Relaxed structures: P63mc Ru7B3(11-20) on Pmc21 ScAlN2(010) [wurtzite (10-10)]

1 cell of Ru7B3(11-20) on 4 of ScAlN2(010), with [0001] along [001]; the film is strained by +5.0% and +2.9% in the plane and −3.1% along its normal. The learned potential PET-MAD placed the film on the substrate, for up to three pairs of terminations. DFT then relaxed up to 6 Å on each side of the interface, with the rest of the substrate held and the rest of the film rigid, and the same atoms of each slab alone.

The strained slab of P63mc Ru7B3(11-20) alone (24 B and 56 Ru atoms), relaxed in r2SCAN+rVV10:
80
Lattice="0 4.9339 0 -13.2869 0 0 0 0 25.92" pbc="T T F"
Ru -10.223 0.43 6.611
Ru -12.861 0.735 6.641
Ru -4.059 2.267 6.614
Ru -1.255 2.894 6.613
Ru -11.903 3.202 6.64
Ru -7.419 4.743 6.61
B -8.34 1.607 6.684
B -3.137 4.068 6.685
Ru -2.163 0.619 7.749
Ru -6.533 2.148 7.788
Ru -9.31 3.092 7.753
Ru -4.945 4.609 7.782
B -11.114 1.725 7.917
B -0.358 4.188 7.917
B -4.48 1.694 8.503
B -7 4.168 8.498
Ru -8.79 0.562 8.747
Ru -2.685 3.017 8.749
Ru -13.203 2.166 8.752
Ru -11.561 4.636 8.752
Ru -10.789 2.209 10.025
Ru -0.692 4.668 10.03
Ru -3.524 0.545 10.061
Ru -6.264 0.599 10.053
B -1.645 1.643 10.095
Ru -7.943 3.016 10.06
Ru -5.205 3.066 10.056
B -9.828 4.107 10.091
Ru -8.754 0.547 11.376
Ru -13.194 2.194 11.374
Ru -2.721 3.032 11.375
Ru -11.568 4.682 11.369
B -4.494 1.739 11.587
B -6.965 4.211 11.585
B -11.134 1.74 12.109
B -0.318 4.213 12.113
Ru -2.104 0.552 12.319
Ru -6.55 2.197 12.321
Ru -9.364 3.029 12.321
Ru -4.924 4.681 12.326
B -3.186 4.16 13.65
Ru -12.901 0.632 13.655
Ru -10.152 0.563 13.657
B -8.272 1.704 13.652
Ru -4.14 2.255 13.653
Ru -1.29 3.03 13.654
Ru -11.857 3.078 13.653
Ru -7.346 4.689 13.652
Ru -2.116 0.56 14.975
Ru -6.53 2.141 14.972
Ru -9.353 3.024 14.979
Ru -4.944 4.617 14.971
B -11.136 1.747 15.174
B -0.331 4.222 15.175
B -4.474 1.738 15.66
B -6.988 4.203 15.665
Ru -13.198 2.231 15.931
Ru -2.709 2.997 15.949
Ru -11.559 4.696 15.934
Ru -8.759 0.524 15.955
Ru -3.666 0.544 17.172
Ru -10.842 2.279 17.214
Ru -7.799 3.008 17.175
Ru -0.633 4.748 17.214
Ru -6.306 0.544 17.275
B -1.645 1.689 17.339
Ru -5.162 3.011 17.275
B -9.824 4.15 17.343
Ru -8.768 0.737 18.605
Ru -13.232 2.336 18.558
Ru -2.698 3.211 18.6
Ru -11.533 4.806 18.559
B -4.382 1.846 19.059
B -7.08 4.315 19.06
Ru -2.201 0.729 19.249
B -10.791 1.684 19.2
B -0.674 4.157 19.199
Ru -6.595 2.216 19.297
Ru -9.267 3.189 19.25
Ru -4.872 4.684 19.296

The interface (32 Al, 24 B, 64 N, 56 Ru and 32 Sc atoms), relaxed in r2SCAN+rVV10:
208
Lattice="0 4.9339 0 -13.2869 0 0 0 0 50.4" pbc="T T F"
N -9.972 2.862 6.941
N -6.65 2.862 6.941
N -3.328 2.862 6.941
N -0.006 2.862 6.941
Sc -9.971 4.903 6.916
Sc -6.649 4.903 6.916
Sc -3.328 4.903 6.916
Sc -0.006 4.903 6.916
Al -11.633 2.433 7.778
Al -8.311 2.433 7.778
Al -4.989 2.433 7.778
Al -1.668 2.433 7.778
N -11.633 0.511 7.923
N -8.311 0.511 7.923
N -4.989 0.511 7.923
N -1.667 0.511 7.923
N -11.631 2.97 9.592
N -8.31 2.97 9.592
N -4.988 2.97 9.592
N -1.666 2.97 9.592
Al -11.631 4.844 9.712
Al -8.309 4.844 9.712
Al -4.988 4.844 9.712
Al -1.666 4.844 9.712
N -9.97 0.309 10.617
N -6.648 0.309 10.617
N -3.326 0.309 10.617
N -0.005 0.309 10.617
Sc -9.969 2.473 10.664
Sc -6.647 2.473 10.664
Sc -3.325 2.473 10.664
Sc -0.004 2.473 10.664
Sc -9.965 0.003 12.734
Sc -6.644 0.003 12.734
Sc -3.322 0.003 12.734
Sc 0 0.003 12.734
N -9.965 2.775 12.781
N -6.644 2.775 12.781
N -3.322 2.775 12.781
N 0 2.775 12.781
Al -11.626 2.375 13.709
Al -8.304 2.375 13.709
Al -4.983 2.375 13.709
Al -1.661 2.375 13.709
N -11.626 0.497 13.827
N -8.304 0.497 13.827
N -4.983 0.497 13.827
N -1.661 0.497 13.827
N -11.626 2.964 15.48
N -8.304 2.964 15.48
N -4.983 2.964 15.48
N -1.661 2.964 15.48
Al -11.626 4.842 15.599
Al -8.304 4.842 15.599
Al -4.983 4.842 15.599
Al -1.661 4.842 15.599
N -9.965 0.308 16.526
N -6.644 0.308 16.526
N -3.322 0.308 16.526
N 0 0.308 16.526
Sc -9.965 2.47 16.574
Sc -6.644 2.47 16.574
Sc -3.322 2.47 16.574
Sc 0 2.47 16.574
Sc -9.965 0.003 18.649
Sc -6.644 0.003 18.649
Sc -3.322 0.003 18.649
Sc 0 0.003 18.649
N -9.965 2.775 18.697
N -6.644 2.775 18.697
N -3.322 2.775 18.697
N 0 2.775 18.697
Al -11.626 2.375 19.624
Al -8.304 2.375 19.624
Al -4.983 2.375 19.624
Al -1.661 2.375 19.624
N -11.626 0.497 19.743
N -8.304 0.497 19.743
N -4.983 0.497 19.743
N -1.661 0.497 19.743
N -11.626 2.964 21.395
N -8.304 2.964 21.395
N -4.983 2.964 21.395
N -1.661 2.964 21.395
Al -11.626 4.842 21.514
Al -8.304 4.842 21.514
Al -4.983 4.842 21.514
Al -1.661 4.842 21.514
N -9.965 0.308 22.442
N -6.644 0.308 22.442
N -3.322 0.308 22.442
N 0 0.308 22.442
Sc -9.965 2.47 22.489
Sc -6.644 2.47 22.489
Sc -3.322 2.47 22.489
Sc 0 2.47 22.489
N -6.714 2.772 24.546
Sc -10.033 4.918 24.539
Sc -6.703 4.917 24.497
Sc -13.238 0.021 24.589
Sc -3.262 0.013 24.573
N -13.245 2.792 24.649
N -10.017 2.77 24.604
N -3.272 2.779 24.637
Al -5.051 2.367 25.404
N -4.993 0.494 25.509
Al -8.366 2.36 25.535
N -8.367 0.483 25.557
Al -1.578 2.415 25.598
N -1.609 0.53 25.742
Al -11.594 2.368 25.683
N -11.62 0.466 25.751
N -5.163 2.953 27.122
Al -5.212 4.777 27.21
N -8.381 2.936 27.285
Al -8.422 4.786 27.275
N -1.529 2.995 27.423
Al -1.199 4.819 27.426
N -11.533 2.916 27.466
Al -11.477 4.797 27.561
Sc -3.445 2.36 28.021
N -6.799 0.4 28.097
N -13.031 0.323 28.451
N -3.841 0.316 28.454
N -9.865 0.374 28.479
Sc -6.701 2.552 28.489
Sc -13.166 2.397 28.724
Sc -9.878 2.546 28.702
Ru -2.387 4.113 29.54
Ru -5.545 0.057 29.778
Ru -8.084 0.235 29.788
B -3.602 0.92 29.81
Ru -13.242 4.706 30.618
Ru -10.54 0.37 30.713
Ru -1.879 1.742 30.828
Ru -4.57 2.562 30.796
B -6.511 1.502 30.933
B -9.122 3.754 30.956
B -12.847 1.668 31.26
B -1.865 3.787 31.52
Ru -11.154 2.843 31.58
Ru -8.44 2.01 31.683
Ru -3.829 4.928 31.743
Ru -6.673 4.024 31.787
Ru -12.006 0.302 32.928
B -10.125 1.354 32.926
Ru -5.971 1.704 32.949
Ru -0.334 2.803 32.92
Ru -1.366 0.329 33.012
Ru -3.055 2.631 33.041
Ru -9.113 4.417 33.006
B -4.997 3.637 33.146
Ru -3.913 0.224 34.333
Ru -8.359 1.905 34.325
Ru -11.159 2.695 34.28
Ru -6.741 4.404 34.349
B -12.927 1.425 34.504
B -2.112 3.892 34.513
B -6.308 1.414 35.041
B -8.779 3.887 35.045
Ru -10.565 0.226 35.251
Ru -1.724 1.871 35.253
Ru -4.538 2.703 35.253
Ru -0.098 4.355 35.258
Ru -5.326 0.237 36.589
Ru -8.075 0.306 36.587
B -3.446 1.378 36.584
Ru -12.601 1.929 36.585
Ru -9.751 2.704 36.586
Ru -7.031 2.752 36.585
B -11.647 3.834 36.582
Ru -2.519 4.363 36.585
Ru -10.571 0.221 37.919
Ru -1.725 1.868 37.917
Ru -4.538 2.706 37.918
Ru -0.098 4.356 37.913
B -6.311 1.413 38.131
B -8.782 3.885 38.128
B -12.961 1.417 38.625
B -2.126 3.923 38.616
Ru -11.202 2.72 38.813
Ru -3.931 0.228 38.88
Ru -8.383 1.865 38.852
Ru -6.73 4.377 38.866
B -10.137 1.27 40.057
Ru -3.035 2.74 40.09
Ru -0.392 2.756 40.15
Ru -12.054 0.198 40.166
Ru -1.503 0.277 40.245
Ru -6.027 1.974 40.171
B -4.98 3.853 40.232
Ru -9.179 4.265 40.199
Ru -11.159 2.643 41.407
Ru -3.964 0.52 41.548
Ru -8.473 1.606 41.502
Ru -6.661 4.528 41.527
B -13.075 1.349 41.693
B -2.319 4.013 41.974
Ru -4.481 2.985 42.214
B -5.959 1.39 42.285
Ru -1.798 1.973 42.29
B -8.698 4.363 42.342
Ru -10.645 0.259 42.415
Ru -0.116 4.225 42.367
Ru -7.118 2.863 43.178
Ru -9.647 2.805 43.416
Ru -12.473 1.899 43.529
B -11.624 3.737 43.484

The strained slab of P63mc Ru7B3(11-20) alone (24 B and 56 Ru atoms), relaxed in r2SCAN+rVV10:
80
Lattice="0 4.9339 0 -13.2869 0 0 0 0 28" pbc="T T F"
Ru -2.588 4.369 7.036
B -3.523 1.21 7.101
Ru -5.465 0.209 7.164
Ru -7.983 0.346 7.392
Ru -1.678 1.701 8.217
B -6.42 1.762 8.22
Ru -4.472 2.676 8.178
B -9.139 3.788 8.307
Ru 0.001 4.377 8.296
Ru -10.651 0.404 8.382
B -12.779 1.531 8.611
B -2.049 3.765 8.871
Ru -8.432 2.003 9.066
Ru -11.136 2.861 9.075
Ru -6.629 3.983 9.113
Ru -3.925 0.094 9.196
Ru -5.919 1.68 10.33
Ru -1.452 0.289 10.44
B -10.139 1.252 10.404
Ru -3.08 2.615 10.403
Ru -0.355 2.744 10.361
Ru -9.041 4.377 10.403
Ru -12.116 0.243 10.498
B -5.002 3.655 10.545
Ru -8.354 1.899 11.714
Ru -11.17 2.659 11.694
Ru -6.722 4.358 11.739
Ru -3.917 0.22 11.758
B -2.147 3.821 11.943
B -12.966 1.447 11.965
B -6.321 1.381 12.456
B -8.793 3.854 12.46
Ru -10.579 0.194 12.667
Ru -1.737 1.839 12.669
Ru -4.551 2.671 12.668
Ru -0.111 4.322 12.673
Ru -5.339 0.205 14.004
Ru -8.088 0.274 14.003
B -3.459 1.346 14
Ru -12.614 1.896 14
Ru -9.764 2.672 14.001
Ru -7.045 2.72 14
B -11.661 3.802 13.997
Ru -2.533 4.33 14
Ru -10.584 0.189 15.334
Ru -1.738 1.835 15.333
Ru -4.552 2.674 15.334
Ru -0.112 4.324 15.328
B -6.324 1.381 15.546
B -8.796 3.853 15.543
B -12.974 1.384 16.041
B -2.139 3.891 16.032
Ru -11.215 2.688 16.228
Ru -3.945 0.196 16.295
Ru -8.396 1.833 16.267
Ru -6.744 4.344 16.281
B -10.15 1.237 17.472
Ru -3.048 2.708 17.506
Ru -12.068 0.166 17.581
Ru -6.04 1.942 17.586
Ru -0.405 2.724 17.565
B -4.994 3.82 17.647
Ru -9.192 4.233 17.614
Ru -1.516 0.245 17.66
Ru -11.172 2.611 18.823
Ru -8.487 1.574 18.917
Ru -6.675 4.496 18.942
Ru -3.978 0.488 18.963
B -13.089 1.317 19.109
B -2.332 3.98 19.39
Ru -4.494 2.953 19.629
B -5.972 1.358 19.701
Ru -1.811 1.941 19.705
Ru -10.658 0.227 19.83
Ru -0.129 4.193 19.782
B -8.711 4.33 19.757
Ru -7.131 2.831 20.593
Ru -9.66 2.773 20.831
Ru -12.486 1.867 20.945
B -11.637 3.705 20.9

The interface (32 Al, 24 B, 64 N, 56 Ru and 32 Sc atoms), relaxed in r2SCAN+rVV10:
208
Lattice="0 4.9339 0 -13.2869 0 0 0 0 50.4" pbc="T T F"
N -9.972 2.862 7.176
N -6.65 2.862 7.176
N -3.328 2.862 7.176
N -0.006 2.862 7.176
Sc -9.971 4.903 7.151
Sc -6.649 4.903 7.151
Sc -3.328 4.903 7.151
Sc -0.006 4.903 7.151
Al -11.633 2.433 8.013
Al -8.311 2.433 8.013
Al -4.989 2.433 8.013
Al -1.668 2.433 8.013
N -11.633 0.511 8.158
N -8.311 0.511 8.158
N -4.989 0.511 8.158
N -1.667 0.511 8.158
N -11.631 2.97 9.828
N -8.31 2.97 9.828
N -4.988 2.97 9.828
N -1.666 2.97 9.828
Al -11.631 4.844 9.947
Al -8.309 4.844 9.947
Al -4.988 4.844 9.947
Al -1.666 4.844 9.947
N -9.97 0.309 10.853
N -6.648 0.309 10.853
N -3.326 0.309 10.853
N -0.005 0.309 10.853
Sc -9.969 2.473 10.9
Sc -6.647 2.473 10.9
Sc -3.325 2.473 10.9
Sc -0.004 2.473 10.9
Sc -9.965 0.003 12.969
Sc -6.644 0.003 12.969
Sc -3.322 0.003 12.969
Sc 0 0.003 12.969
N -9.965 2.775 13.017
N -6.644 2.775 13.017
N -3.322 2.775 13.017
N 0 2.775 13.017
Al -11.626 2.375 13.944
Al -8.304 2.375 13.944
Al -4.983 2.375 13.944
Al -1.661 2.375 13.944
N -11.626 0.497 14.063
N -8.304 0.497 14.063
N -4.983 0.497 14.063
N -1.661 0.497 14.063
N -11.626 2.964 15.715
N -8.304 2.964 15.715
N -4.983 2.964 15.715
N -1.661 2.964 15.715
Al -11.626 4.842 15.834
Al -8.304 4.842 15.834
Al -4.983 4.842 15.834
Al -1.661 4.842 15.834
N -9.965 0.308 16.761
N -6.644 0.308 16.761
N -3.322 0.308 16.761
N 0 0.308 16.761
Sc -9.965 2.47 16.809
Sc -6.644 2.47 16.809
Sc -3.322 2.47 16.809
Sc 0 2.47 16.809
Sc -9.965 0.003 18.884
Sc -6.644 0.003 18.884
Sc -3.322 0.003 18.884
Sc 0 0.003 18.884
N -9.965 2.775 18.932
N -6.644 2.775 18.932
N -3.322 2.775 18.932
N 0 2.775 18.932
Al -11.626 2.375 19.86
Al -8.304 2.375 19.86
Al -4.983 2.375 19.86
Al -1.661 2.375 19.86
N -11.626 0.497 19.978
N -8.304 0.497 19.978
N -4.983 0.497 19.978
N -1.661 0.497 19.978
N -11.626 2.964 21.631
N -8.304 2.964 21.631
N -4.983 2.964 21.631
N -1.661 2.964 21.631
Al -11.626 4.842 21.75
Al -8.304 4.842 21.75
Al -4.983 4.842 21.75
Al -1.661 4.842 21.75
N -9.965 0.308 22.677
N -6.644 0.308 22.677
N -3.322 0.308 22.677
N 0 0.308 22.677
Sc -9.965 2.47 22.725
Sc -6.644 2.47 22.725
Sc -3.322 2.47 22.725
Sc 0 2.47 22.725
Sc -6.617 0.033 24.821
Sc -3.33 0.024 24.791
N -13.261 2.76 24.814
N -9.914 2.77 24.839
N -6.63 2.812 24.848
N -3.328 2.805 24.827
Sc -13.273 4.916 24.769
Sc -9.912 4.93 24.793
Al -11.591 2.335 25.722
Al -1.655 2.375 25.716
N -11.596 0.451 25.827
N -1.654 0.499 25.833
Al -8.266 2.4 25.809
Al -4.978 2.442 25.794
N -8.263 0.517 25.938
N -4.968 0.569 25.922
N -11.594 2.872 27.484
N -1.635 2.96 27.46
N -8.26 2.992 27.595
N -4.995 3.099 27.552
Al -11.627 4.741 27.587
Al -1.629 4.839 27.607
Al -4.887 0.055 27.707
Al -8.322 4.871 27.705
N -13.264 0.182 28.456
N -10.023 0.301 28.5
Sc -13.259 2.316 28.549
N -3.211 0.436 28.601
Sc -3.266 2.725 28.624
N -6.582 0.444 28.671
Sc -9.981 2.444 28.67
Sc -6.611 2.694 28.768
B -6.349 0.344 30.109
Ru -0.158 4.306 30.487
Ru -10.483 4.826 30.489
Ru -2.109 1.316 30.568
B -8.921 3.449 30.733
Ru -4.79 2.009 30.802
B -12.961 1.304 31.026
B -2.14 3.385 31.055
Ru -4.042 4.528 31.327
Ru -8.554 1.497 31.438
Ru -11.259 2.489 31.35
Ru -6.888 3.818 31.448
B -10.258 0.946 32.596
Ru -0.551 2.383 32.585
B -5.176 3.084 32.649
Ru -12.149 4.87 32.635
Ru -6.325 1.185 32.715
Ru -9.252 3.938 32.735
Ru -1.603 4.826 32.693
Ru -3.145 2.184 32.773
Ru -4.105 4.676 33.93
Ru -8.598 1.544 34.046
Ru -11.346 2.288 34
Ru -6.831 3.801 34.092
B -13.107 1.033 34.187
B -2.274 3.469 34.214
B -6.54 0.942 34.75
B -8.977 3.489 34.781
Ru -4.72 2.218 34.864
Ru -0.251 3.961 34.945
Ru -10.752 4.787 34.945
Ru -1.892 1.403 34.955
B -3.626 0.928 36.268
Ru -12.781 1.479 36.268
Ru -9.931 2.254 36.269
Ru -7.211 2.303 36.268
B -11.827 3.384 36.265
Ru -2.699 3.913 36.268
Ru -5.506 4.721 36.272
Ru -8.255 4.79 36.271
Ru -1.904 1.418 37.601
Ru -4.718 2.256 37.602
Ru -0.278 3.906 37.596
Ru -10.751 4.705 37.602
B -6.49 0.963 37.814
B -8.962 3.435 37.811
B -13.131 0.964 38.335
B -2.316 3.437 38.339
Ru -8.547 1.421 38.548
Ru -11.361 2.253 38.547
Ru -4.101 4.71 38.546
Ru -6.921 3.905 38.553
B -10.278 0.9 39.817
B -5.186 3.365 39.819
Ru -6.116 1.444 39.874
Ru -3.324 2.232 39.876
Ru -0.576 2.31 39.862
Ru -9.354 3.906 39.871
Ru -12.136 4.698 39.877
Ru -1.599 4.779 39.864
Ru -8.569 1.441 41.136
Ru -6.898 3.915 41.135
Ru -11.342 2.242 41.173
Ru -4.12 4.71 41.172
B -13.175 0.924 41.384
B -2.288 3.392 41.385
B -6.514 0.962 41.989
B -8.948 3.431 41.982
Ru -1.91 1.359 42.148
Ru -4.707 2.293 42.237
Ru -0.267 3.827 42.152
Ru -10.755 4.762 42.236
B -3.675 0.813 43.229
B -11.783 3.274 43.228
Ru -8.199 0.009 43.254
Ru -12.663 1.434 43.27
Ru -9.909 2.14 43.298
Ru -7.26 2.479 43.256
Ru -2.804 3.903 43.268
Ru -5.548 4.6 43.299

The strained slab of P63mc Ru7B3(11-20) alone (24 B and 56 Ru atoms), relaxed in r2SCAN+rVV10:
80
Lattice="0 4.9339 0 -13.2869 0 0 0 0 25.92" pbc="T T F"
Ru -1.959 1.535 6.641
Ru -0.137 4.001 6.642
B -6.116 0.904 6.686
Ru -4.633 2.414 6.675
B -9.267 3.373 6.686
Ru -10.75 4.883 6.675
B -13.029 1.2 6.901
B -2.354 3.666 6.897
Ru -8.535 1.573 7.369
Ru -11.29 2.429 7.356
Ru -6.848 4.038 7.37
Ru -4.093 4.893 7.354
B -10.229 0.889 8.623
B -5.154 3.353 8.624
Ru -6.194 1.49 8.689
Ru -3.143 2.346 8.739
Ru -0.507 2.405 8.673
Ru -9.189 3.959 8.688
Ru -12.239 4.817 8.741
Ru -1.59 4.873 8.672
Ru -8.52 1.539 9.987
Ru -11.3 2.281 9.956
Ru -6.863 4.004 9.985
Ru -4.08 4.745 9.953
B -13.1 1.068 10.228
B -2.275 3.531 10.223
B -6.457 1.039 10.758
B -8.923 3.518 10.756
Ru -4.669 2.312 10.923
Ru -10.713 4.782 10.925
Ru -1.854 1.492 10.973
Ru -0.245 3.967 10.974
B -3.587 1.001 12.264
Ru -12.742 1.552 12.265
Ru -9.892 2.328 12.266
Ru -7.172 2.376 12.265
B -11.788 3.457 12.261
Ru -2.66 3.986 12.264
Ru -5.467 4.794 12.268
Ru -8.216 4.863 12.267
Ru -1.865 1.491 13.597
Ru -4.679 2.329 13.598
Ru -0.239 3.98 13.593
Ru -10.712 4.778 13.599
B -6.452 1.036 13.81
B -8.923 3.508 13.808
B -13.092 1.037 14.332
B -2.277 3.51 14.336
Ru -8.508 1.495 14.544
Ru -11.322 2.327 14.544
Ru -6.882 3.978 14.549
Ru -4.063 4.783 14.543
B -10.239 0.974 15.813
B -5.147 3.438 15.815
Ru -6.077 1.517 15.87
Ru -3.285 2.305 15.873
Ru -0.537 2.383 15.858
Ru -9.315 3.979 15.868
Ru -12.097 4.771 15.874
Ru -1.56 4.852 15.861
Ru -8.53 1.514 17.133
Ru -6.859 3.988 17.132
Ru -11.303 2.315 17.17
Ru -4.081 4.784 17.169
B -13.136 0.997 17.381
B -2.249 3.465 17.382
B -6.475 1.035 17.986
B -8.909 3.504 17.979
Ru -1.871 1.432 18.144
Ru -0.228 3.9 18.148
Ru -4.668 2.366 18.233
Ru -10.717 4.835 18.233
B -3.636 0.886 19.225
B -11.744 3.348 19.224
Ru -8.16 0.083 19.25
Ru -12.624 1.507 19.266
Ru -9.87 2.213 19.294
Ru -7.221 2.552 19.252
Ru -2.765 3.976 19.265
Ru -5.509 4.673 19.295
